Relaxed structures from a DFT study of these cases:
- a Si vacancy near the interface of nitrided SiO2 on 4H-SiC(11-20)
- a Si vacancy with added 4 H near the interface of nitrided SiO2 on 4H-SiC(11-20)

They can include metastable forms and reference structures, such as a clean host or a free molecule. Learned potentials proposed many of the starting structures, and made any amorphous part.

A periodic cell (C68H4N12O60Si106, charge -3, net moment 1 μB), relaxed in HSE06:
250
Lattice="10.6618 0 0 0 10.0772 0 0.2082 1.0451 27.3764" pbc="T T T"
Si 2.631 0.169 0.624
C 2.718 2.132 0.579
Si 0.943 2.883 0.665
Si 9.948 5.388 0.705
Si 6.196 7.817 0.731
C 6.298 9.692 0.714
Si 8.008 0.407 0.75
Si 6.257 2.854 0.809
Si 4.587 5.285 0.805
Si 0.938 7.841 0.792
N 7.843 2.154 0.923
N 0.872 4.645 0.863
N 6.208 4.605 0.909
N 4.624 7.037 0.912
N 10.012 7.138 0.906
N 1.003 9.605 0.86
C 0.033 2.127 2.141
C 8.93 4.668 2.13
C 3.616 9.658 2.133
Si 0.073 0.237 2.191
Si 5.373 0.263 2.22
Si 3.576 2.745 2.226
Si 8.903 2.777 2.199
C 3.577 4.642 2.23
Si 1.813 5.272 2.225
Si 7.159 5.284 2.219
C 1.876 7.153 2.224
C 7.207 7.17 2.15
Si 3.647 7.751 2.225
Si 8.981 7.798 2.198
C 8.96 9.701 2.161
C 5.338 2.146 2.255
Si 2.715 0.218 3.729
C 2.685 2.117 3.73
Si 0.911 2.752 3.743
Si 9.817 5.284 3.747
C 9.83 7.185 3.749
Si 6.298 7.799 3.743
C 0.934 9.687 3.743
C 6.282 9.692 3.729
Si 8.065 0.249 3.753
C 8.057 2.152 3.755
Si 6.265 2.768 3.782
C 0.93 4.645 3.752
C 6.281 4.662 3.762
Si 4.492 5.275 3.782
C 4.517 7.175 3.765
Si 0.955 7.794 3.77
Si 0.054 0.239 5.301
Si 5.39 0.241 5.289
C 0.042 2.133 5.274
C 5.374 2.136 5.285
Si 3.594 2.752 5.293
Si 8.931 2.763 5.31
C 3.599 4.641 5.289
C 8.934 4.652 5.274
Si 1.823 5.274 5.303
Si 7.16 5.286 5.309
C 1.84 7.171 5.281
C 7.176 7.178 5.255
Si 3.619 7.796 5.303
Si 8.947 7.8 5.302
C 3.61 9.686 5.26
C 8.941 9.69 5.276
C 2.708 2.132 6.813
C 8.041 2.138 6.825
Si 0.933 2.758 6.833
Si 6.265 2.764 6.841
C 0.935 4.646 6.818
C 6.272 4.652 6.822
Si 4.498 5.278 6.841
Si 9.823 5.284 6.839
C 4.506 7.173 6.81
C 9.835 7.176 6.813
Si 0.947 7.795 6.834
Si 6.281 7.801 6.813
C 0.943 9.686 6.82
C 6.273 9.689 6.8
Si 2.719 10.316 6.83
Si 8.048 10.319 6.839
C 5.374 2.129 8.34
C 10.704 2.133 8.348
C 3.603 4.646 8.35
C 1.851 7.172 8.332
C 7.16 7.185 8.302
C 3.609 9.686 8.345
Si 3.605 2.758 8.373
Si 8.926 2.761 8.39
C 8.932 4.649 8.355
Si 1.831 5.279 8.37
Si 7.159 5.302 8.388
Si 3.624 7.795 8.37
Si 8.934 7.792 8.377
C 8.939 9.686 8.352
Si 5.391 10.312 8.37
Si 10.71 10.315 8.384
C 2.704 2.133 9.89
C 8.037 2.131 9.904
Si 0.93 2.754 9.906
Si 6.256 2.77 9.897
C 0.935 4.641 9.881
C 6.267 4.639 9.881
Si 4.51 5.281 9.904
Si 9.813 5.29 9.919
C 4.514 7.173 9.878
C 9.864 7.177 9.866
Si 0.952 7.793 9.881
Si 6.312 7.782 9.935
C 0.947 9.684 9.903
C 6.276 9.683 9.869
Si 2.721 10.315 9.911
Si 8.043 10.308 9.923
C 7.265 7.094 11.257
C 10.708 2.115 11.42
C 5.364 2.166 11.387
Si 3.602 2.768 11.439
C 3.617 4.649 11.412
C 8.933 4.618 11.437
Si 1.843 5.274 11.418
Si 7.158 5.325 11.442
C 1.845 7.177 11.38
Si 3.64 7.807 11.428
Si 8.911 7.773 11.435
C 3.608 9.7 11.427
C 8.938 9.679 11.432
Si 5.421 10.319 11.444
Si 8.922 2.743 11.476
Si 10.7 10.292 11.473
C 0.94 4.622 12.947
Si 9.84 5.282 12.947
C 9.883 7.161 12.938
C 6.276 9.856 12.924
C 2.669 2.14 13.009
C 8.049 2.129 13.034
Si 0.898 2.714 12.988
Si 6.258 2.756 12.973
C 6.289 4.657 13.011
Si 4.519 5.28 12.977
C 4.371 7.11 12.974
Si 0.979 7.774 12.95
Si 2.711 10.329 12.979
Si 8.015 10.258 13.012
C 0.955 9.665 13.054
N 2.016 7.106 14.216
N 10.601 1.983 14.297
N 5.209 2.181 14.261
N 3.501 4.617 14.289
N 9.014 9.562 14.341
Si 5.365 10.47 14.301
Si 3.65 2.88 14.435
Si 1.908 5.368 14.369
Si 9.024 2.767 14.505
C 9.049 4.642 14.539
Si 7.275 5.423 14.485
Si 3.605 7.845 14.45
Si 8.897 7.765 14.464
C 3.653 9.703 14.461
Si 10.576 10.309 14.518
N 7.414 7.06 14.589
H 3.13 10.071 15.35
O 6.298 10.205 15.604
O 0.984 5.103 15.71
O 9.882 7.141 15.704
H 8.47 2.256 15.783
O 6.482 4.747 15.784
Si 10.049 5.522 15.849
O 4.127 7.334 15.916
O 3.118 2.525 15.976
O 0.445 9.925 16.075
O 4.167 4.667 17.13
Si 6.396 10.003 17.143
Si 5.767 4.994 17.164
Si 3.337 3.315 17.368
O 9.603 5.09 17.378
Si 4.675 7.555 17.394
O 7.793 9.349 17.582
O 5.865 6.51 17.712
O 5.188 9.064 17.657
Si 0.546 9.959 17.68
O 6.418 1.348 17.884
O 1.925 3.584 18.097
O 0.451 1.417 18.167
O 6.391 3.98 18.271
O 1.952 9.375 18.252
O 4.205 2.481 18.482
O 3.498 7.309 18.5
O 10.093 9.175 18.589
Si 5.806 2.554 18.711
Si 9.907 5.029 18.935
Si 0.965 2.671 19.002
Si 8.536 9.308 18.99
O 0.475 6.024 19.331
Si 2.771 8.48 19.314
O 10.333 3.542 19.423
O 7.922 8.051 19.811
O 8.659 5.507 19.881
O 8.261 10.598 19.959
O 3.921 9.339 20.067
O 6.263 2.348 20.249
O 1.807 2.206 20.312
O 1.827 7.885 20.506
Si 0.691 6.777 20.736
Si 8.468 6.87 20.738
Si 7.188 1.225 20.942
O 9.931 7.388 21.237
Si 4.554 9.795 21.462
O 6.135 10.167 21.466
Si 2.353 1.853 21.76
O 3.734 1.043 21.867
O 1.054 5.717 21.922
O 7.497 6.624 22.011
O 8.042 1.983 22.111
O 1.176 0.999 22.495
O 4.312 8.602 22.532
O 2.671 3.17 22.657
O 9.681 4.131 22.666
O 7.006 4.238 22.946
Si 8.321 3.286 23.028
Si 0.186 5.167 23.17
Si 6.861 5.821 23.271
O 5.324 6.333 23.537
Si 4.943 7.904 23.833
O 10.196 6.375 23.996
O 6.393 8.547 24.068
Si 1.025 10.861 24.084
Si 2.322 3.4 24.214
O 1.201 4.543 24.253
O 1.903 9.602 24.538
O 10.138 10.742 24.456
O 8.572 2.789 24.558
O 7.703 6.007 24.653
O 1.653 2.07 24.838
O 7.564 10.528 25.012
O 3.598 3.76 25.115
Si 9.105 6.672 25.128
O 3.999 8.239 25.119
O 8.885 8.27 25.058
Si 8.887 1.348 25.202
Si 7.43 8.943 25.211
Si 2.847 9.183 25.782
O 9.537 6.138 26.589
O 6.9 8.417 26.628
O 3.387 10.498 26.622
Si 4.039 3.998 26.652
O 9.148 1.34 26.784
O 5.591 3.48 26.847
H 0.423 3.624 26.795
O 1.884 8.379 26.799
O 4.114 5.624 26.864
H 5.968 11.084 27.201

A periodic cell (C68H4N12O60Si106, charge -4), relaxed in HSE06:
250
Lattice="10.6618 0 0 0 10.0772 0 0.2082 1.0451 27.3764" pbc="T T T"
Si 2.633 0.169 0.628
C 2.718 2.132 0.579
Si 0.944 2.884 0.668
Si 9.95 5.388 0.709
Si 6.197 7.817 0.734
C 6.299 9.692 0.713
Si 8.008 0.408 0.754
Si 6.258 2.854 0.812
Si 4.588 5.285 0.808
Si 0.939 7.841 0.794
N 7.844 2.155 0.92
N 0.874 4.646 0.862
N 6.21 4.606 0.907
N 4.625 7.038 0.909
N 10.013 7.138 0.903
N 1.004 9.605 0.858
C 0.034 2.127 2.139
C 8.93 4.668 2.129
C 7.209 7.17 2.147
C 3.618 9.658 2.132
Si 0.075 0.237 2.194
Si 5.374 0.263 2.223
Si 3.577 2.745 2.23
Si 8.904 2.777 2.201
C 3.578 4.642 2.229
Si 1.815 5.272 2.228
Si 7.16 5.284 2.221
C 1.878 7.153 2.223
Si 3.649 7.75 2.228
Si 8.982 7.798 2.2
C 8.962 9.701 2.159
C 5.339 2.146 2.254
Si 2.716 0.219 3.734
C 2.685 2.117 3.729
Si 0.912 2.752 3.747
C 9.832 7.186 3.747
Si 6.299 7.799 3.746
C 0.936 9.687 3.741
C 6.284 9.692 3.727
Si 8.066 0.249 3.758
C 8.058 2.152 3.754
Si 6.266 2.769 3.786
C 0.931 4.645 3.751
C 6.283 4.662 3.76
Si 4.493 5.275 3.786
Si 9.819 5.285 3.752
C 4.519 7.176 3.762
Si 0.957 7.794 3.773
Si 0.056 0.239 5.306
Si 5.391 0.242 5.294
C 0.042 2.133 5.273
C 5.375 2.136 5.284
Si 3.595 2.752 5.298
Si 8.932 2.763 5.315
C 3.6 4.641 5.287
C 8.935 4.652 5.272
Si 1.824 5.274 5.309
Si 7.161 5.287 5.315
C 1.842 7.171 5.279
C 7.178 7.178 5.251
Si 3.62 7.796 5.308
Si 8.949 7.8 5.305
C 3.612 9.686 5.258
C 8.943 9.69 5.274
C 2.709 2.131 6.811
C 8.042 2.138 6.824
Si 0.935 2.758 6.839
Si 6.266 2.765 6.847
C 0.936 4.646 6.817
C 6.274 4.652 6.822
Si 4.5 5.279 6.848
Si 9.825 5.285 6.846
C 4.508 7.173 6.807
C 9.837 7.176 6.81
Si 0.95 7.795 6.842
Si 6.282 7.801 6.816
C 0.946 9.685 6.819
C 6.275 9.69 6.798
Si 2.721 10.314 6.837
Si 8.049 10.319 6.844
C 5.376 2.127 8.337
C 10.705 2.133 8.346
C 3.604 4.644 8.347
C 1.857 7.171 8.329
C 7.16 7.187 8.297
C 3.613 9.683 8.343
C 8.941 9.687 8.349
Si 3.607 2.758 8.38
Si 8.928 2.763 8.395
C 8.932 4.65 8.354
Si 1.834 5.28 8.378
Si 7.159 5.306 8.399
Si 3.629 7.791 8.384
Si 8.932 7.792 8.382
Si 5.393 10.31 8.376
Si 10.712 10.315 8.39
C 2.706 2.127 9.887
C 8.039 2.131 9.903
Si 0.935 2.756 9.909
Si 6.257 2.771 9.903
C 0.935 4.641 9.88
C 6.266 4.636 9.881
Si 4.51 5.282 9.914
Si 9.815 5.295 9.924
C 4.513 7.169 9.88
C 9.873 7.18 9.854
Si 0.957 7.792 9.889
Si 6.307 7.778 9.946
C 0.951 9.684 9.899
C 6.279 9.681 9.867
Si 2.728 10.307 9.922
Si 8.044 10.308 9.928
C 7.297 7.085 11.226
C 10.712 2.115 11.417
C 5.364 2.163 11.384
Si 3.605 2.773 11.439
C 3.615 4.642 11.407
C 8.935 4.619 11.435
Si 1.85 5.285 11.424
C 1.835 7.179 11.378
Si 8.921 7.773 11.429
C 3.612 9.69 11.428
C 8.947 9.681 11.428
Si 5.421 10.314 11.449
Si 8.928 2.747 11.478
Si 7.156 5.328 11.451
Si 3.662 7.77 11.489
Si 10.708 10.293 11.473
C 0.939 4.625 12.948
Si 9.842 5.285 12.945
C 9.878 7.163 12.936
C 6.296 9.882 12.919
C 2.67 2.138 13.004
C 8.059 2.135 13.032
Si 0.905 2.721 12.986
Si 6.259 2.759 12.974
C 6.28 4.653 13.011
Si 4.505 5.343 12.977
C 4.405 7.11 12.961
Si 0.98 7.766 12.965
Si 2.719 10.322 12.977
Si 8.024 10.266 13.01
C 0.957 9.666 13.05
N 10.607 1.987 14.297
N 5.205 2.18 14.258
N 3.49 4.62 14.294
N 1.951 7.125 14.275
N 9.019 9.566 14.343
Si 5.361 10.463 14.289
Si 3.648 2.891 14.424
Si 1.902 5.385 14.377
Si 3.608 7.798 14.378
C 3.658 9.681 14.446
Si 9.03 2.773 14.498
C 9.044 4.646 14.536
Si 7.263 5.429 14.472
Si 8.898 7.765 14.463
Si 10.581 10.312 14.507
N 7.421 7.06 14.613
H 3.133 10.037 15.339
O 6.297 10.222 15.604
O 0.971 5.079 15.717
O 9.88 7.143 15.714
H 8.478 2.261 15.779
O 6.482 4.742 15.782
Si 10.045 5.524 15.84
O 4.107 7.319 15.892
O 3.117 2.515 15.973
O 0.443 9.936 16.078
O 4.16 4.662 17.137
Si 6.378 9.993 17.136
Si 5.759 4.994 17.153
Si 3.33 3.309 17.355
O 9.591 5.091 17.378
Si 4.654 7.545 17.355
O 5.171 9.053 17.643
O 7.777 9.341 17.585
O 5.846 6.507 17.71
Si 0.539 9.961 17.675
O 6.403 1.325 17.91
O 1.92 3.579 18.096
O 0.432 1.415 18.183
O 6.383 3.975 18.265
O 1.943 9.389 18.267
O 4.193 2.48 18.485
O 3.484 7.306 18.483
O 10.085 9.173 18.587
Si 5.794 2.552 18.706
Si 9.902 5.032 18.927
Si 0.957 2.673 18.998
Si 8.529 9.309 18.982
O 0.471 6.026 19.33
Si 2.771 8.477 19.3
O 10.331 3.55 19.431
O 7.921 8.059 19.822
O 8.66 5.51 19.887
O 8.259 10.601 19.958
O 3.925 9.329 20.063
O 1.798 2.213 20.316
O 6.255 2.357 20.251
O 1.833 7.882 20.505
Si 0.693 6.779 20.73
Si 8.472 6.874 20.738
Si 7.183 1.23 20.931
O 9.936 7.389 21.242
Si 4.554 9.793 21.453
O 6.133 10.172 21.465
Si 2.351 1.853 21.755
O 3.728 1.037 21.861
O 1.056 5.718 21.921
O 7.503 6.628 22.017
O 8.037 1.985 22.107
O 1.175 1.002 22.498
O 4.315 8.604 22.532
O 2.676 3.166 22.66
O 9.68 4.132 22.666
O 7.006 4.24 22.948
Si 8.32 3.286 23.023
Si 0.187 5.168 23.166
Si 6.864 5.824 23.271
O 5.326 6.335 23.537
Si 4.944 7.906 23.831
O 10.197 6.373 23.997
O 6.395 8.548 24.067
Si 1.027 10.863 24.086
Si 2.324 3.4 24.215
O 1.202 4.542 24.248
O 1.905 9.603 24.538
O 10.14 10.742 24.458
O 8.572 2.788 24.553
O 7.704 6.007 24.656
O 1.653 2.072 24.841
O 7.566 10.528 25.008
O 3.598 3.763 25.116
Si 9.107 6.671 25.13
O 3.999 8.241 25.118
O 8.886 8.269 25.055
Si 8.888 1.349 25.202
Si 7.432 8.943 25.212
Si 2.848 9.185 25.785
O 9.54 6.139 26.589
O 6.901 8.419 26.627
O 3.389 10.5 26.62
Si 4.039 3.999 26.656
O 9.146 1.34 26.782
O 5.592 3.481 26.845
H 0.426 3.627 26.795
O 1.884 8.38 26.797
O 4.116 5.625 26.863
H 5.968 11.085 27.201

A periodic cell (C68H8N12O60Si106, charge +2), relaxed in r2SCAN:
254
Lattice="10.6618 0 0 0 10.0772 0 0.2082 1.0451 27.3764" pbc="T T T"
Si 2.656 0.163 0.575
C 2.748 2.121 0.559
Si 0.973 2.872 0.625
Si 8.039 0.394 0.708
Si 9.969 5.375 0.665
Si 6.218 7.808 0.692
C 6.324 9.682 0.693
Si 6.292 2.848 0.768
Si 4.61 5.278 0.763
Si 0.955 7.829 0.756
N 7.875 2.143 0.912
N 0.896 4.632 0.853
N 6.233 4.598 0.896
N 4.646 7.029 0.91
N 10.032 7.126 0.899
N 1.03 9.593 0.857
C 0.064 2.12 2.133
C 8.956 4.661 2.124
C 7.223 7.165 2.148
C 3.637 9.651 2.128
Si 0.091 0.234 2.156
Si 5.395 0.259 2.18
C 5.369 2.141 2.242
Si 3.602 2.739 2.19
Si 8.932 2.772 2.167
C 3.604 4.636 2.217
Si 1.837 5.264 2.194
Si 7.185 5.279 2.187
C 1.893 7.146 2.221
Si 3.664 7.746 2.192
Si 8.999 7.792 2.166
C 8.98 9.692 2.155
Si 2.737 0.214 3.694
Si 8.087 0.245 3.719
C 2.713 2.112 3.725
C 8.083 2.145 3.749
Si 0.933 2.748 3.717
C 0.954 4.639 3.748
Si 9.835 5.277 3.719
C 9.847 7.176 3.748
Si 0.975 7.786 3.742
Si 6.317 7.793 3.715
C 0.957 9.678 3.743
C 6.302 9.685 3.725
Si 6.285 2.765 3.756
C 6.305 4.656 3.757
Si 4.508 5.268 3.754
C 4.534 7.168 3.766
Si 0.073 0.237 5.272
Si 5.409 0.238 5.258
C 0.063 2.128 5.275
C 5.396 2.131 5.287
Si 3.608 2.749 5.272
Si 8.945 2.761 5.289
C 3.62 4.637 5.29
C 8.955 4.648 5.274
Si 1.835 5.269 5.284
Si 7.173 5.282 5.287
C 1.855 7.165 5.291
C 7.188 7.174 5.273
Si 3.635 7.794 5.279
Si 8.965 7.797 5.274
C 3.627 9.681 5.267
C 8.956 9.685 5.279
C 2.724 2.13 6.82
C 8.058 2.136 6.83
Si 0.94 2.758 6.822
Si 6.273 2.762 6.826
C 0.952 4.643 6.826
C 6.286 4.648 6.826
Si 4.5 5.276 6.829
Si 9.832 5.281 6.82
C 4.515 7.17 6.832
C 9.844 7.172 6.823
Si 0.963 7.795 6.816
Si 6.293 7.801 6.801
C 0.954 9.682 6.831
C 6.284 9.686 6.814
Si 2.732 10.316 6.807
Si 8.066 10.321 6.813
C 7.172 7.178 8.346
Si 5.395 10.322 8.348
C 5.384 2.135 8.355
C 10.716 2.133 8.361
Si 3.601 2.762 8.372
Si 8.931 2.762 8.379
C 3.613 4.648 8.365
C 8.944 4.648 8.361
Si 1.829 5.279 8.368
Si 7.16 5.287 8.367
C 1.849 7.171 8.358
Si 3.625 7.801 8.364
Si 8.955 7.801 8.354
C 3.613 9.688 8.364
C 8.944 9.687 8.365
Si 0.063 10.319 8.372
C 2.71 2.136 9.913
C 8.043 2.138 9.919
Si 0.925 2.758 9.916
Si 6.258 2.771 9.901
C 0.94 4.643 9.899
C 6.275 4.649 9.897
Si 4.492 5.284 9.914
Si 9.82 5.28 9.911
C 4.508 7.179 9.918
C 9.853 7.173 9.883
Si 0.96 7.8 9.891
Si 6.287 7.811 9.882
C 0.944 9.687 9.928
C 6.274 9.695 9.892
Si 2.724 10.321 9.912
Si 8.059 10.323 9.913
C 7.253 7.137 11.329
C 10.706 2.131 11.448
C 5.371 2.177 11.428
C 8.933 4.635 11.45
C 3.604 4.654 11.437
Si 1.817 5.277 11.445
Si 7.154 5.274 11.446
C 1.825 7.18 11.423
Si 8.991 7.809 11.425
Si 5.386 10.36 11.418
Si 3.577 2.775 11.472
Si 8.919 2.752 11.482
Si 3.605 7.809 11.457
C 3.602 9.706 11.463
C 8.936 9.698 11.457
Si 10.719 10.314 11.492
H 6.829 7.501 12.255
C 2.662 2.156 13.047
Si 0.885 2.733 13.03
Si 6.244 2.803 13.006
C 0.923 4.635 12.983
C 6.264 4.701 13.028
Si 4.449 5.285 13.018
Si 9.829 5.288 12.981
C 4.398 7.141 13.031
C 9.858 7.173 12.97
Si 0.974 7.794 12.997
C 6.276 9.884 12.971
Si 2.697 10.348 13.02
Si 8.08 10.328 13.044
C 8.027 2.157 13.057
H 5.441 7.418 13.059
H 6.215 8.817 13.145
C 0.941 9.684 13.087
N 10.576 2.016 14.334
N 5.211 2.202 14.293
N 3.463 4.629 14.323
N 1.962 7.118 14.277
Si 1.864 5.379 14.439
N 9.018 9.592 14.373
Si 5.324 10.528 14.419
Si 3.619 2.891 14.511
Si 7.247 5.359 14.53
N 7.416 7.103 14.542
Si 3.536 7.842 14.517
Si 8.995 7.827 14.507
C 3.635 9.713 14.498
Si 9 2.784 14.568
C 9.009 4.679 14.571
Si 10.608 10.344 14.597
H 6.727 7.581 15.113
H 3.117 10.071 15.401
O 6.32 10.078 15.599
H 8.412 2.273 15.824
O 6.407 4.854 15.81
O 0.935 5.093 15.753
O 9.831 7.141 15.754
O 4.193 7.334 15.908
O 3.117 2.517 16.02
Si 10.015 5.512 15.955
O 0.465 9.902 16.089
O 4.126 4.673 17.143
Si 6.381 10.009 17.195
Si 5.712 5.021 17.25
O 9.523 5.065 17.422
Si 3.309 3.312 17.451
Si 4.625 7.585 17.455
O 5.125 9.107 17.648
O 7.763 9.32 17.592
O 5.842 6.553 17.734
Si 0.536 9.957 17.736
O 6.394 1.417 17.766
O 0.379 1.429 18.131
O 1.872 3.57 18.102
O 6.384 3.991 18.282
O 1.961 9.418 18.274
O 4.204 2.489 18.528
O 3.412 7.309 18.472
O 10.074 9.118 18.559
Si 5.813 2.55 18.741
Si 0.92 2.644 19.032
Si 9.857 5.008 19.012
Si 8.525 9.259 19.018
O 0.424 6.022 19.327
O 10.29 3.514 19.449
Si 2.739 8.488 19.359
O 7.885 8.001 19.797
O 8.599 5.473 19.922
O 8.264 10.572 19.939
O 3.948 9.282 20.071
O 6.299 2.297 20.239
O 1.801 2.132 20.279
O 1.775 7.894 20.512
Si 0.655 6.766 20.754
Si 8.425 6.848 20.784
Si 7.21 1.176 20.975
O 9.895 7.38 21.245
Si 4.567 9.755 21.483
O 6.154 10.113 21.464
Si 2.358 1.809 21.746
O 3.755 1.021 21.836
O 1.046 5.686 21.902
O 7.459 6.614 22.048
O 8.063 1.932 22.13
O 1.188 0.944 22.472
O 4.304 8.565 22.548
O 2.652 3.146 22.619
O 9.698 4.085 22.642
O 7.016 4.194 22.947
Si 8.339 3.252 23.036
Si 0.194 5.124 23.162
Si 6.845 5.769 23.299
O 5.31 6.28 23.572
Si 4.957 7.859 23.838
O 10.191 6.334 23.975
O 6.41 8.515 24.051
Si 1.041 10.817 24.065
Si 2.326 3.366 24.185
O 1.213 4.516 24.255
O 10.156 10.686 24.445
O 1.929 9.561 24.525
O 8.605 2.768 24.571
O 7.694 5.962 24.681
O 1.671 2.03 24.825
O 7.579 10.505 25.038
O 3.617 3.723 25.081
Si 9.106 6.634 25.105
O 4.041 8.201 25.15
O 8.907 8.236 25.054
Si 8.918 1.313 25.185
Si 7.452 8.913 25.185
Si 2.878 9.15 25.756
Si 4.069 3.982 26.597
O 9.547 6.103 26.581
O 6.926 8.376 26.619
O 3.418 10.471 26.616
O 9.205 1.309 26.78
O 5.619 3.462 26.828
H 0.429 3.593 26.777
O 4.131 5.608 26.843
O 1.921 8.35 26.799
H 6.001 11.07 27.172
